Relaxed crystal structures

Cs2MgCl4 (I4/mmm), relaxed in r2SCAN+rVV10:
{"group": "I4/mmm", "cell": {"a": 5.053, "c": 16.79}, "sites": [["Cs", "4e", 0, 0, 0.3548], ["Mg", "2a", 0, 0, 0], ["Cl", "4c", 0, 0.5, 0], ["Cl", "4e", 0, 0, 0.1488]]}

Cs2MgBr4 (I4/mmm), relaxed in r2SCAN+rVV10:
{"group": "I4/mmm", "cell": {"a": 5.347, "c": 17.564}, "sites": [["Cs", "4e", 0, 0, 0.3566], ["Mg", "2a", 0, 0, 0], ["Br", "4c", 0, 0.5, 0], ["Br", "4e", 0, 0, 0.1523]]}

Cs2MgBr2Cl2 (I4/mmm), relaxed in r2SCAN+rVV10:
{"group": "I4/mmm", "cell": {"a": 5.323, "c": 16.791}, "sites": [["Cs", "4e", 0, 0, 0.3523], ["Mg", "2a", 0, 0, 0], ["Br", "4c", 0, 0.5, 0], ["Cl", "4e", 0, 0, 0.1483]]}

Cs2MgBr4 (I4/mmm), relaxed in r2SCAN:
{"group": "I4/mmm", "cell": {"a": 5.41, "c": 17.744}, "sites": [["Cs", "4e", 0, 0, 0.3571], ["Mg", "2a", 0, 0, 0], ["Br", "4c", 0, 0.5, 0], ["Br", "4e", 0, 0, 0.1508]]}

Rb2MgI2Cl2 (I4/mmm), relaxed in r2SCAN+rVV10:
{"group": "I4/mmm", "cell": {"a": 5.089, "c": 17.826}, "sites": [["Rb", "4e", 0, 0, 0.3702], ["Mg", "2a", 0, 0, 0], ["Cl", "4c", 0, 0.5, 0], ["I", "4e", 0, 0, 0.1638]]}

Sr2MgO2Br2 (I4/mmm), relaxed in r2SCAN+rVV10:
{"group": "I4/mmm", "cell": {"a": 4.094, "c": 16.309}, "sites": [["Sr", "4e", 0, 0, 0.4018], ["Mg", "2a", 0, 0, 0], ["O", "4c", 0, 0.5, 0], ["Br", "4e", 0, 0, 0.1776]]}

Na2Mg2OS2 (I4/mmm), relaxed in r2SCAN+rVV10:
{"group": "I4/mmm", "cell": {"a": 4.038, "c": 14.04}, "sites": [["Na", "4e", 0, 0, 0.1753], ["O", "2a", 0, 0, 0], ["Mg", "4c", 0, 0.5, 0], ["S", "4e", 0, 0, 0.375]]}

K2MgI2Br2 (I4/mmm), relaxed in r2SCAN:
{"group": "I4/mmm", "cell": {"a": 5.297, "c": 17.789}, "sites": [["K", "4e", 0, 0, 0.3657], ["Mg", "2a", 0, 0, 0], ["Br", "4c", 0, 0.5, 0], ["I", "4e", 0, 0, 0.165]]}

Rb2MgF4 (I4/mmm), relaxed in r2SCAN+rVV10:
{"group": "I4/mmm", "cell": {"a": 4.027, "c": 13.685}, "sites": [["Rb", "4e", 0, 0, 0.3507], ["Mg", "2a", 0, 0, 0], ["F", "4c", 0, 0.5, 0], ["F", "4e", 0, 0, 0.1454]]}
